Relaxed structures: Fm-3m LaSb(100) on Fm-3m TiN(100)

2 cells of LaSb(100) on 5 of TiN(100), with [010] along [01-3]; the film is strained by +2.4% and +2.4% in the plane and −0.4% along its normal. The learned potential PET-MAD placed the film on the substrate, for up to three pairs of terminations. DFT then relaxed up to 6 Å on each side of the interface, with the rest of the substrate held and the rest of the film rigid, and the same atoms of each slab alone.

The interface (8 La, 30 N, 8 Sb and 30 Ti atoms), relaxed in r2SCAN+rVV10:
76
Lattice="2.9929 5.9858 0 -5.9858 2.9929 0 0 0 38.4" pbc="T T F"
N -5.984 2.993 7.539
N -2.991 2.993 7.539
N 0.001 2.993 7.539
N -2.991 5.985 7.539
N 0.001 5.985 7.539
Ti -1.496 1.494 7.722
Ti -4.489 4.487 7.722
Ti -1.496 4.487 7.722
Ti 1.497 4.487 7.722
Ti -1.496 7.48 7.722
N -1.497 1.495 9.703
Ti -2.995 2.991 9.723
Ti -0.002 2.991 9.723
N -4.49 4.488 9.703
N -1.497 4.488 9.703
N 1.496 4.488 9.703
Ti -2.995 5.984 9.723
Ti -0.002 5.984 9.723
Ti 2.991 5.984 9.723
N -1.497 7.481 9.703
Ti -1.499 1.496 11.803
N -2.993 2.992 11.832
N 0 2.992 11.832
Ti -4.492 4.489 11.803
Ti -1.499 4.489 11.803
Ti 1.494 4.489 11.803
N -2.993 5.984 11.832
N 0 5.985 11.832
N 2.992 5.984 11.832
Ti -1.499 7.482 11.803
N -1.498 1.496 13.924
Ti -5.98 2.999 13.943
N -4.491 4.489 13.904
N -1.499 4.489 13.924
N 1.493 4.49 13.897
Ti -3.001 5.979 13.944
N -1.497 7.481 13.897
Ti -2.988 2.99 13.957
Ti -0.009 2.995 13.957
Ti -0.002 5.985 13.957
Ti -4.491 4.489 16.023
Ti 1.466 4.491 16.005
N -2.993 5.987 16.032
N 2.989 5.984 16.03
Ti -1.471 7.479 16.004
Ti -1.49 1.518 16.068
N -2.993 2.994 16.075
N -0.005 2.991 16.075
Ti -1.508 4.468 16.069
N -0.002 5.985 16.063
Ti -3.046 6.014 17.999
Ti -2.945 8.951 17.996
N -4.492 4.488 18.125
N 1.517 4.507 18.08
Ti -0.002 5.986 18.06
N -1.522 7.465 18.079
Ti -3.006 2.972 18.155
Ti 0.009 3.012 18.155
N -1.47 1.463 18.289
N -1.527 4.522 18.293
La -0.897 0.881 21.1
Sb -3.827 2.321 21.051
Sb 0.847 3.645 21.05
La -2.083 5.085 21.097
Sb -0.767 0.736 24.312
La -3.747 2.25 24.298
La 0.766 3.717 24.298
Sb -2.215 5.231 24.312
Sb -3.742 2.235 27.525
Sb 0.748 3.732 27.525
La -0.739 0.74 27.576
La -2.236 5.229 27.576
La -3.738 2.24 30.659
La 0.752 3.736 30.659
Sb -0.745 0.738 30.83
Sb -2.242 5.227 30.83

The strained slab of Fm-3m LaSb(100) alone (8 La and 8 Sb atoms), relaxed in r2SCAN+rVV10:
16
Lattice="2.9929 5.9858 0 -5.9858 2.9929 0 0 0 23.04" pbc="T T F"
Sb -3.74 2.236 6.617
Sb 0.75 3.733 6.617
La -0.746 0.742 6.756
La -2.243 5.231 6.756
Sb -0.745 0.74 9.918
La -3.737 2.236 9.873
La 0.753 3.732 9.873
Sb -2.242 5.229 9.918
Sb -3.74 2.232 13.121
Sb 0.75 3.728 13.121
La -0.737 0.737 13.172
La -2.233 5.226 13.172
La -3.735 2.236 16.255
La 0.754 3.733 16.255
Sb -0.743 0.734 16.426
Sb -2.239 5.223 16.426
